Relaxed structures from a DFT study of these cases:
- tricarbonyl(trimethylenemethane)ruthenium adsorbed on a full inhibitor layer of butanethiol (bound by BuSH → C4H9S* + ½ H2; 5.7 per nm²) on bare Ru(0001)
- the reaction Ru(tmm)(CO)3 → Ru(tmm)(CO)2* + CO* (Ru(tmm)(CO)3 = tricarbonyl(trimethylenemethane)ruthenium) at a full inhibitor layer of butanethiol (bound by BuSH → C4H9S* + ½ H2; 5.7 per nm²) on bare Ru(0001)
- the reaction Ru(tmm)(CO)3 → C7H5O3Ru* + H* (by C-H scission; Ru(tmm)(CO)3 = tricarbonyl(trimethylenemethane)ruthenium) at a full inhibitor layer of butanethiol (bound by BuSH → C4H9S* + ½ H2; 5.7 per nm²) on bare Ru(0001)
- the reaction [C4H9S]* + Ru(tmm)(CO)3 → [C4H9S]Ru(tmm)(CO)2* + CO (Ru(tmm)(CO)3 = tricarbonyl(trimethylenemethane)ruthenium) at a full inhibitor layer of butanethiol (bound by BuSH → C4H9S* + ½ H2; 5.7 per nm²) on bare Ru(0001)
- tricarbonyl(trimethylenemethane)ruthenium adsorbed on a full inhibitor layer of butanethiol (bound by BuSH → C4H9S* + ½ H2; 5.7 per nm²), less one molecule per cell, on bare Ru(0001)
- the reaction Ru(tmm)(CO)3 → C7H5O3Ru* + H* (by C-H scission; Ru(tmm)(CO)3 = tricarbonyl(trimethylenemethane)ruthenium) at a full inhibitor layer of butanethiol (bound by BuSH → C4H9S* + ½ H2; 5.7 per nm²), less one molecule per cell, on bare Ru(0001)
- the reaction [C4H9S]* + Ru(tmm)(CO)3 → [C4H9S]Ru(tmm)(CO)2* + CO (Ru(tmm)(CO)3 = tricarbonyl(trimethylenemethane)ruthenium) at a full inhibitor layer of butanethiol (bound by BuSH → C4H9S* + ½ H2; 5.7 per nm²), less one molecule per cell, on bare Ru(0001)

They can include metastable forms and reference structures, such as a clean host or a free molecule. Learned potentials proposed many of the starting structures, and made any amorphous part.

A slab (C43H87O3Ru101S9), relaxed in r2SCAN+rVV10 with the first 50 atoms held:
243
Lattice="13.485 0 0 -6.7425 11.6784 0 0 0 32.5" pbc="T T F"
Ru 0 1.557 6
Ru 2.697 1.557 6
Ru 5.394 1.557 6
Ru 8.091 1.557 6
Ru 10.788 1.557 6
Ru -1.349 3.893 6
Ru 1.348 3.893 6
Ru 4.045 3.893 6
Ru 6.742 3.893 6
Ru 9.439 3.893 6
Ru -2.697 6.229 6
Ru 0 6.229 6
Ru 2.697 6.229 6
Ru 5.394 6.229 6
Ru 8.091 6.229 6
Ru -4.046 8.564 6
Ru -1.349 8.564 6
Ru 1.348 8.564 6
Ru 4.045 8.564 6
Ru 6.742 8.564 6
Ru -5.394 10.9 6
Ru -2.697 10.9 6
Ru 0 10.9 6
Ru 2.697 10.9 6
Ru 5.394 10.9 6
Ru 1.348 0.779 8.126
Ru 4.045 0.779 8.126
Ru 6.742 0.779 8.126
Ru 9.439 0.779 8.126
Ru 12.136 0.779 8.126
Ru 0 3.114 8.126
Ru 2.697 3.114 8.126
Ru 5.394 3.114 8.126
Ru 8.091 3.114 8.126
Ru 10.788 3.114 8.126
Ru -1.349 5.45 8.126
Ru 1.348 5.45 8.126
Ru 4.045 5.45 8.126
Ru 6.742 5.45 8.126
Ru 9.439 5.45 8.126
Ru -2.697 7.786 8.126
Ru 0 7.786 8.126
Ru 2.697 7.786 8.126
Ru 5.394 7.786 8.126
Ru 8.091 7.786 8.126
Ru -4.046 10.121 8.126
Ru -1.349 10.121 8.126
Ru 1.348 10.121 8.126
Ru 4.045 10.121 8.126
Ru 6.742 10.121 8.126
Ru 2.69 1.568 10.25
Ru 5.388 1.556 10.237
Ru 8.088 1.552 10.239
Ru 10.784 1.559 10.239
Ru -1.358 3.894 10.248
Ru 1.356 3.883 10.25
Ru 6.735 3.898 10.245
Ru -2.702 6.234 10.232
Ru -0.008 6.221 10.231
Ru 8.09 6.229 10.242
Ru -4.051 8.569 10.24
Ru -1.347 8.558 10.242
Ru 1.354 8.555 10.247
Ru 4.051 8.564 10.235
Ru -2.707 10.902 10.238
Ru 0.003 10.904 10.243
Ru 2.702 10.9 10.231
Ru 0.009 1.554 10.258
Ru 4.041 3.893 10.255
Ru 9.444 3.896 10.252
Ru 2.697 6.23 10.258
Ru 5.4 6.24 10.252
Ru 6.736 8.571 10.269
Ru -5.393 10.902 10.265
Ru 5.398 10.9 10.258
Ru 1.352 0.784 12.343
Ru 4.053 0.773 12.293
Ru 6.771 0.774 12.314
Ru 9.434 0.769 12.293
Ru 12.128 0.78 12.316
Ru -0.007 3.137 12.318
Ru 5.397 3.096 12.313
Ru 8.073 3.15 12.297
Ru 10.776 3.113 12.319
Ru -1.337 5.438 12.303
Ru 4.048 5.422 12.314
Ru 9.411 5.433 12.325
Ru 1.333 5.477 12.295
Ru 6.751 5.464 12.281
Ru -2.68 7.746 12.309
Ru 0.007 7.793 12.314
Ru 2.701 7.771 12.321
Ru 8.086 7.774 12.319
Ru -4.02 10.121 12.327
Ru -1.338 10.117 12.3
Ru 1.342 10.132 12.309
Ru 4.043 10.114 12.314
Ru 2.685 3.146 12.352
Ru 5.427 7.77 12.35
Ru 6.747 10.174 12.351
S 5.364 1.498 14.048
S -4.027 8.49 14.02
S 4.019 8.569 14.023
S 0.022 9.318 14.034
S 10.659 1.564 14.069
S -0.171 4.61 14.125
S 3.589 4.295 14.295
S 8.517 4.392 14.263
S -5.871 11.322 14.321
H 6.239 4.646 15.114
H 7.101 6.196 15.108
H 2.066 6.012 15.181
H -0.085 1.646 15.287
H -2.224 4.254 15.302
C 7.192 5.132 15.345
H 8.665 1.367 15.371
H 3.517 1.684 15.507
C -0.033 0.61 15.626
C 9.716 1.234 15.641
C -1.214 4.484 15.643
C 2.846 5.371 15.599
H 12.433 0.221 15.695
C 4.519 1.278 15.674
H 4.433 0.196 15.811
H 9.899 0.172 15.824
C -4.521 8.231 15.774
H 7.893 8.449 15.783
C 3.83 8.864 15.837
C 0.172 9.132 15.849
H 3.697 5.997 15.887
H -1.616 6.57 15.893
H 3.203 9.756 15.907
H 5.754 9.783 15.919
H 9.115 7.162 15.95
H 0.997 8.435 16.012
H -0.274 11.21 16.023
H -0.823 3.634 16.207
H 3.28 8.013 16.242
H -0.753 8.646 16.166
H 1.387 10.821 16.381
C -1.156 5.755 16.464
H 5.729 8.117 16.454
C 5.176 9.061 16.503
H -3.906 10.141 16.522
C 0.36 10.477 16.528
H 5.238 3.048 16.628
H 9.866 3.128 16.62
H 1.4 4.097 16.553
H -0.109 6.037 16.624
H 1.734 0.845 16.823
C 5.226 1.968 16.819
C 10.117 2.084 16.825
C 2.367 4.558 16.787
C 7.608 4.906 16.792
H -2.713 8.869 16.752
C -3.786 9.085 16.785
C 0.711 0.469 16.943
H 6.275 1.649 16.866
H 8.659 5.196 16.912
H 11.198 2.04 16.97
H 3.063 3.731 16.965
H 7.563 3.835 17.023
H -5.935 11.084 17.194
H 6.825 6.753 17.531
H 5.714 5.406 17.693
H -2.931 5.539 17.667
C -1.847 5.582 17.817
C 6.77 5.691 17.791
H 8.328 1.66 17.948
H -0.033 2.267 17.862
H 1.666 6.292 17.864
H 3.467 1.9 18.049
C 5.048 9.525 17.954
C 0.022 10.432 18.014
H 4.419 10.424 17.985
C 0.027 1.197 18.097
C 9.413 1.631 18.103
C 4.535 1.677 18.148
C 2.272 5.398 18.058
H -1.018 10.108 18.123
H 12.481 0.841 18.188
H -1.568 4.612 18.245
C -4.336 8.821 18.186
H 8.063 8.977 18.168
H 9.662 0.581 18.305
H 3.273 5.767 18.309
H 6.031 9.842 18.317
H 4.6 0.605 18.36
H -1.686 7.674 18.37
H -4.192 7.763 18.434
H 0.987 8.516 18.382
H 0.071 11.445 18.426
H 3.475 8.166 18.617
C -1.497 6.689 18.802
C 0.935 9.517 18.816
H 5.11 7.564 18.868
C 4.489 8.462 18.891
H 1.953 9.916 18.852
H 0.684 4.28 19.025
H -3.819 10.754 19.011
H 4.984 3.549 19.136
H 9.525 3.539 19.12
H -0.439 6.647 19.071
C 1.698 4.629 19.239
C 7.243 5.5 19.226
C 5.119 2.477 19.301
C 9.786 2.494 19.301
H 8.279 5.833 19.336
C -3.717 9.697 19.265
C 0.736 1.004 19.43
H 1.78 1.322 19.375
H 6.191 2.288 19.403
H -2.653 9.486 19.39
H 10.862 2.449 19.493
H 2.307 3.749 19.46
H 7.202 4.45 19.52
H -2.079 6.612 19.723
H -6.018 11.631 19.726
H 0.58 9.403 19.842
H 6.635 6.069 19.933
H 4.461 8.817 19.923
H 1.659 5.245 20.14
H 0.253 1.577 20.224
H 9.27 2.172 20.21
H -4.199 9.537 20.232
H 4.649 2.219 20.253
O 4.683 11.555 20.515
O 6.869 0.239 21.192
C 3.873 11.228 21.255
O 2.209 7.812 21.646
C 1.052 11.453 21.679
C 2.344 8.903 21.963
Ru 2.578 10.709 22.559
H 10.623 1.232 23.832
C 9.674 0.732 23.976
H 8.813 1.375 24.111
H 4.998 10.723 24.079
C 4.023 10.272 24.218
H 4.018 9.239 24.541
C 1.645 10.461 24.584
C 2.92 11.11 24.571
H 0.756 11.061 24.733
H 1.587 9.432 24.916

A slab (C43H87O3Ru101S9), relaxed in r2SCAN+rVV10 with the first 50 atoms held:
243
Lattice="13.485 0 0 -6.7425 11.6784 0 0 0 32.5" pbc="T T F"
Ru 0 1.557 6
Ru 2.697 1.557 6
Ru 5.394 1.557 6
Ru 8.091 1.557 6
Ru 10.788 1.557 6
Ru -1.349 3.893 6
Ru 1.348 3.893 6
Ru 4.045 3.893 6
Ru 6.742 3.893 6
Ru 9.439 3.893 6
Ru -2.697 6.229 6
Ru 0 6.229 6
Ru 2.697 6.229 6
Ru 5.394 6.229 6
Ru 8.091 6.229 6
Ru -4.046 8.564 6
Ru -1.349 8.564 6
Ru 1.348 8.564 6
Ru 4.045 8.564 6
Ru 6.742 8.564 6
Ru -5.394 10.9 6
Ru -2.697 10.9 6
Ru 0 10.9 6
Ru 2.697 10.9 6
Ru 5.394 10.9 6
Ru 1.348 0.779 8.126
Ru 4.045 0.779 8.126
Ru 6.742 0.779 8.126
Ru 9.439 0.779 8.126
Ru 12.136 0.779 8.126
Ru 0 3.114 8.126
Ru 2.697 3.114 8.126
Ru 5.394 3.114 8.126
Ru 8.091 3.114 8.126
Ru 10.788 3.114 8.126
Ru -1.349 5.45 8.126
Ru 1.348 5.45 8.126
Ru 4.045 5.45 8.126
Ru 6.742 5.45 8.126
Ru 9.439 5.45 8.126
Ru -2.697 7.786 8.126
Ru 0 7.786 8.126
Ru 2.697 7.786 8.126
Ru 5.394 7.786 8.126
Ru 8.091 7.786 8.126
Ru -4.046 10.121 8.126
Ru -1.349 10.121 8.126
Ru 1.348 10.121 8.126
Ru 4.045 10.121 8.126
Ru 6.742 10.121 8.126
Ru 5.388 1.556 10.236
Ru 8.087 1.551 10.24
Ru 10.783 1.56 10.24
Ru -1.359 3.894 10.248
Ru 1.356 3.883 10.25
Ru 6.734 3.9 10.245
Ru -2.701 6.234 10.232
Ru -0.009 6.223 10.231
Ru 8.089 6.229 10.243
Ru -4.051 8.57 10.24
Ru -1.347 8.557 10.243
Ru 1.354 8.555 10.247
Ru 4.052 8.564 10.235
Ru -2.708 10.902 10.238
Ru 0.004 10.905 10.245
Ru 2.702 10.901 10.232
Ru 0.01 1.554 10.259
Ru 2.69 1.568 10.251
Ru 4.04 3.892 10.255
Ru 9.444 3.895 10.251
Ru 2.698 6.23 10.258
Ru 5.4 6.241 10.253
Ru 6.736 8.571 10.27
Ru -5.392 10.903 10.265
Ru 5.398 10.9 10.258
Ru 1.353 0.784 12.343
Ru 4.053 0.773 12.293
Ru 6.77 0.773 12.316
Ru 9.434 0.769 12.295
Ru 12.126 0.781 12.316
Ru -0.007 3.137 12.318
Ru 5.396 3.095 12.312
Ru 10.775 3.114 12.32
Ru 8.071 3.15 12.296
Ru -1.337 5.438 12.303
Ru 4.047 5.422 12.314
Ru 9.412 5.435 12.324
Ru 1.332 5.478 12.294
Ru 6.753 5.465 12.283
Ru -2.681 7.747 12.309
Ru 0.007 7.793 12.317
Ru 2.701 7.771 12.322
Ru 8.087 7.776 12.319
Ru -4.02 10.122 12.328
Ru -1.34 10.117 12.298
Ru 1.343 10.132 12.31
Ru 4.044 10.115 12.315
Ru 2.685 3.147 12.353
Ru 5.426 7.77 12.352
Ru 6.747 10.176 12.351
S 5.361 1.5 14.049
S -4.029 8.494 14.021
S 4.017 8.57 14.026
S 0.016 9.322 14.035
S 10.657 1.568 14.072
S -0.167 4.611 14.124
S 3.588 4.297 14.296
S 8.497 4.402 14.259
S -5.869 11.327 14.323
H 6.217 4.649 15.107
H 7.072 6.201 15.105
H 2.068 6.015 15.185
H -0.049 1.668 15.282
H -2.222 4.249 15.293
C 7.167 5.137 15.342
H 8.653 1.368 15.359
H 3.507 1.706 15.497
C -0.023 0.631 15.623
C 9.702 1.241 15.638
C -1.215 4.486 15.639
C 2.846 5.371 15.601
H 12.434 0.266 15.684
C 4.502 1.285 15.667
H 4.397 0.203 15.797
H 9.889 0.18 15.829
C -4.546 8.24 15.769
H 7.868 8.462 15.764
C 3.81 8.865 15.838
H 3.699 5.995 15.89
H -1.629 6.569 15.881
H 9.083 7.17 15.948
C 0.15 9.127 15.852
H 3.153 9.736 15.902
H 5.701 9.848 15.924
H 0.984 8.44 16.016
H -0.364 11.182 16.067
H -0.822 3.638 16.206
H 3.286 7.998 16.243
H -0.772 8.628 16.158
H 1.323 10.853 16.355
C -1.166 5.758 16.457
H 5.731 8.185 16.465
C 5.146 9.109 16.509
H -3.94 10.148 16.526
C 0.316 10.469 16.538
H 5.231 3.038 16.642
H 9.845 3.143 16.599
H 1.398 4.099 16.554
H -0.121 6.047 16.62
H 1.739 0.825 16.837
C 5.213 1.957 16.82
C 10.091 2.101 16.818
C 2.364 4.56 16.789
C 7.579 4.912 16.789
H -2.746 8.878 16.763
C -3.82 9.092 16.787
C 0.706 0.474 16.947
H 6.26 1.632 16.863
H 8.625 5.216 16.916
H 11.172 2.057 16.975
H 3.06 3.733 16.971
H 7.548 3.84 17.016
H -5.969 11.088 17.2
H 6.763 6.745 17.528
H 5.673 5.381 17.682
H -2.945 5.536 17.652
C -1.862 5.586 17.807
C 6.724 5.682 17.785
H 8.29 1.697 17.928
H -0.004 2.293 17.85
H 1.665 6.299 17.856
H 3.453 1.876 18.047
C 4.998 9.575 17.958
C 0.039 10.401 18.037
H 4.329 10.444 17.984
C 0.027 1.223 18.091
C 4.521 1.652 18.145
C 9.374 1.664 18.093
C 2.267 5.404 18.057
H 12.472 0.892 18.171
H -1.579 4.619 18.24
C -4.381 8.823 18.183
H 8.019 8.98 18.159
H -0.985 10.041 18.187
H 4.587 0.578 18.346
H 9.615 0.614 18.307
H 3.268 5.77 18.311
H 5.966 9.939 18.319
H -1.725 7.679 18.358
H -4.238 7.764 18.429
H 1.061 8.509 18.365
H 0.07 11.413 18.454
H 3.501 8.131 18.615
C -1.523 6.697 18.79
C 1.015 9.514 18.793
H 2.024 9.932 18.76
H 5.166 7.634 18.9
C 4.49 8.492 18.901
H 0.669 4.302 19.025
H -3.874 10.754 19.02
H 9.493 3.581 19.092
H -0.464 6.669 19.057
H 4.97 3.515 19.15
C 1.685 4.644 19.24
C 7.193 5.494 19.222
C 5.102 2.441 19.308
C 9.742 2.535 19.287
H 8.222 5.845 19.34
C -3.767 9.696 19.268
C 0.715 1.019 19.434
H 1.767 1.31 19.39
H 6.173 2.249 19.415
H -2.702 9.489 19.393
H 10.814 2.481 19.491
H 2.287 3.761 19.467
H 7.17 4.441 19.51
H -2.102 6.614 19.713
H -6.069 11.647 19.735
H 0.728 9.404 19.84
H 6.57 6.047 19.929
H 4.421 8.858 19.927
H 1.647 5.265 20.138
H 0.237 1.608 20.219
H 9.212 2.228 20.193
H -4.25 9.528 20.233
H 4.625 2.177 20.254
O 4.617 11.606 20.488
O 6.78 0.173 21.204
C 3.822 11.298 21.251
C 0.988 11.449 21.699
O 2.285 7.865 21.827
C 2.382 8.974 22.092
Ru 2.554 10.814 22.595
H 10.528 1.451 23.723
C 9.6 0.926 23.908
H 8.717 1.544 24.016
H 4.986 11.002 24.081
C 4.03 10.524 24.257
H 4.067 9.512 24.64
C 1.651 10.646 24.641
C 2.9 11.341 24.577
H 0.741 11.22 24.766
H 1.635 9.637 25.031

A slab (C39H78O3Ru101S8), relaxed in r2SCAN+rVV10 with the first 50 atoms held:
229
Lattice="13.485 0 0 -6.7425 11.6784 0 0 0 32.5" pbc="T T F"
Ru 0 1.557 6
Ru 2.697 1.557 6
Ru 5.394 1.557 6
Ru 8.091 1.557 6
Ru 10.788 1.557 6
Ru -1.349 3.893 6
Ru 1.348 3.893 6
Ru 4.045 3.893 6
Ru 6.742 3.893 6
Ru 9.439 3.893 6
Ru -2.697 6.229 6
Ru 0 6.229 6
Ru 2.697 6.229 6
Ru 5.394 6.229 6
Ru 8.091 6.229 6
Ru -4.046 8.564 6
Ru -1.349 8.564 6
Ru 1.348 8.564 6
Ru 4.045 8.564 6
Ru 6.742 8.564 6
Ru -5.394 10.9 6
Ru -2.697 10.9 6
Ru 0 10.9 6
Ru 2.697 10.9 6
Ru 5.394 10.9 6
Ru 1.348 0.779 8.126
Ru 4.045 0.779 8.126
Ru 6.742 0.779 8.126
Ru 9.439 0.779 8.126
Ru 12.136 0.779 8.126
Ru 0 3.114 8.126
Ru 2.697 3.114 8.126
Ru 5.394 3.114 8.126
Ru 8.091 3.114 8.126
Ru 10.788 3.114 8.126
Ru -1.349 5.45 8.126
Ru 1.348 5.45 8.126
Ru 4.045 5.45 8.126
Ru 6.742 5.45 8.126
Ru 9.439 5.45 8.126
Ru -2.697 7.786 8.126
Ru 0 7.786 8.126
Ru 2.697 7.786 8.126
Ru 5.394 7.786 8.126
Ru 8.091 7.786 8.126
Ru -4.046 10.121 8.126
Ru -1.349 10.121 8.126
Ru 1.348 10.121 8.126
Ru 4.045 10.121 8.126
Ru 6.742 10.121 8.126
Ru 5.387 1.559 10.236
Ru 8.093 1.555 10.242
Ru 10.79 1.558 10.233
Ru -1.358 3.891 10.243
Ru 6.738 3.899 10.248
Ru -2.707 6.242 10.23
Ru -0.006 6.223 10.23
Ru 5.399 6.234 10.249
Ru -4.048 8.57 10.236
Ru 4.052 8.563 10.232
Ru -5.388 10.907 10.249
Ru -2.699 10.906 10.235
Ru 0.004 10.906 10.248
Ru 2.704 10.903 10.236
Ru 0.006 1.546 10.255
Ru 2.685 1.561 10.254
Ru 1.359 3.885 10.253
Ru 4.042 3.89 10.258
Ru 9.445 3.895 10.255
Ru 2.697 6.229 10.264
Ru 8.093 6.232 10.253
Ru -1.357 8.559 10.255
Ru 1.356 8.556 10.251
Ru 6.746 8.565 10.259
Ru 5.395 10.901 10.263
Ru 1.352 0.778 12.301
Ru 4.028 0.767 12.317
Ru 6.787 0.778 12.313
Ru 9.453 0.767 12.304
Ru 0.009 3.115 12.317
Ru 5.41 3.104 12.317
Ru 10.788 3.098 12.324
Ru 8.087 3.158 12.311
Ru -1.354 5.449 12.291
Ru 4.042 5.419 12.326
Ru 9.426 5.427 12.322
Ru 1.325 5.469 12.307
Ru 6.743 5.466 12.281
Ru -2.697 7.764 12.328
Ru 0 7.799 12.318
Ru 2.7 7.767 12.326
Ru 5.432 7.765 12.337
Ru 8.069 7.791 12.337
Ru -4.04 10.139 12.307
Ru -1.34 10.116 12.306
Ru 1.345 10.132 12.317
Ru 4.049 10.121 12.317
Ru 6.763 10.16 12.287
Ru 12.185 0.745 12.352
Ru 2.697 3.137 12.364
S 5.387 1.501 14.026
S 4.067 8.558 14.003
S 0.014 9.32 14.047
S 10.744 1.529 14.074
S -0.179 4.623 14.065
S -4.089 8.637 14.068
S 3.561 4.282 14.317
S 8.649 4.371 14.277
H 7.092 6.194 14.833
H -4.343 11.417 14.9
H -5.907 10.684 15.093
H 2.321 6.165 15.244
H 6.479 4.604 15.332
C 7.367 5.241 15.301
H 8.759 1.479 15.385
H -1.985 3.991 15.434
C 9.781 1.18 15.63
C 2.569 5.163 15.606
H 5.127 10.627 15.569
C -4.94 10.811 15.596
H 9.815 0.092 15.72
C 4.715 1.36 15.738
H 3.724 1.815 15.669
C -1.03 4.453 15.685
H 1.641 4.605 15.729
H -1.837 6.428 15.733
C -4.276 9.459 15.743
C 4.09 8.774 15.83
H 4.594 0.285 15.906
H 1.435 1.844 15.937
C 0.079 9.084 15.87
H 0.816 8.296 16.044
H -0.907 8.701 16.148
H 3.082 9.117 16.085
H -3.256 9.538 16.135
H -0.17 11.185 16.111
H -0.1 1.035 16.161
H 6.137 9.323 16.166
H -0.436 3.755 16.283
H 4.243 7.78 16.253
C 5.145 9.778 16.263
C -1.214 5.788 16.371
H -4.846 8.766 16.371
H 1.456 10.637 16.41
H -0.244 6.288 16.471
C 0.87 1.215 16.634
H 5.648 3.089 16.584
H 8.862 6.094 16.576
C 0.405 10.384 16.58
H 10.321 2.961 16.679
C 7.971 5.462 16.678
H 6.571 1.608 16.801
C 5.556 2.021 16.807
H 4.313 5.669 16.754
C 10.301 1.885 16.865
C 3.344 5.183 16.908
C -5.142 11.581 16.895
H 11.331 1.577 17.075
H 8.321 4.498 17.074
H 3.565 4.153 17.21
H 6.645 7.048 17.276
H 2.573 0.111 17.356
H 0.71 1.78 17.557
H -2.796 5.085 17.644
H -5.698 10.971 17.618
C -1.85 5.626 17.749
C 7.002 6.089 17.671
C 4.913 10.265 17.694
H 6.119 5.449 17.759
H 2.464 6.944 17.766
H -2.768 7.587 17.839
H 3.893 10.658 17.761
H 8.415 2.009 17.874
H 5.576 11.112 17.899
C 2.584 5.885 18.027
C 9.419 1.624 18.082
H 3.895 2.234 18.149
H 1.57 5.471 18.092
C 0.113 10.34 18.078
H 9.304 0.545 18.239
C 4.913 1.832 18.179
H -0.94 10.068 18.228
H 4.803 0.758 18.374
H -1.206 4.997 18.376
C -2.1 6.959 18.437
H 4.508 8.305 18.543
H 0.886 8.35 18.501
H 0.232 11.35 18.486
H -1.169 7.513 18.579
C 5.117 9.188 18.749
H 2.057 9.642 18.745
H 6.163 8.868 18.777
H -3.353 10.421 18.828
C 1.002 9.377 18.854
C 7.628 6.283 19.045
H 8.511 6.924 18.984
H 5.806 3.561 19.135
H 10.051 3.355 19.223
C 9.967 2.272 19.346
C 5.689 2.488 19.312
H 4.301 6.131 19.334
H 6.691 2.06 19.407
C 3.276 5.753 19.378
H -2.559 6.829 19.419
H -4.49 9.11 19.427
H 7.953 5.324 19.461
H 10.964 1.89 19.579
H 3.323 4.706 19.686
H 4.854 9.547 19.745
C -3.733 9.847 19.663
H 6.927 6.733 19.752
H 0.762 9.386 19.919
O 2.157 2.096 20.054
H 9.326 2.081 20.209
H 2.75 6.31 20.157
H 5.18 2.363 20.271
H -1.593 11.311 20.312
C 2.322 1.095 20.586
C -2.881 9.628 20.79
C -2.014 10.719 21.114
Ru -4.204 11.09 21.468
C -6.078 10.74 21.607
H -4.266 8.245 21.719
O 6.29 10.52 21.721
C -3.51 8.998 21.907
H -1.431 10.665 22.026
H -2.959 8.902 22.834
C 2.741 0.128 23.229
O 2.905 0.542 24.283
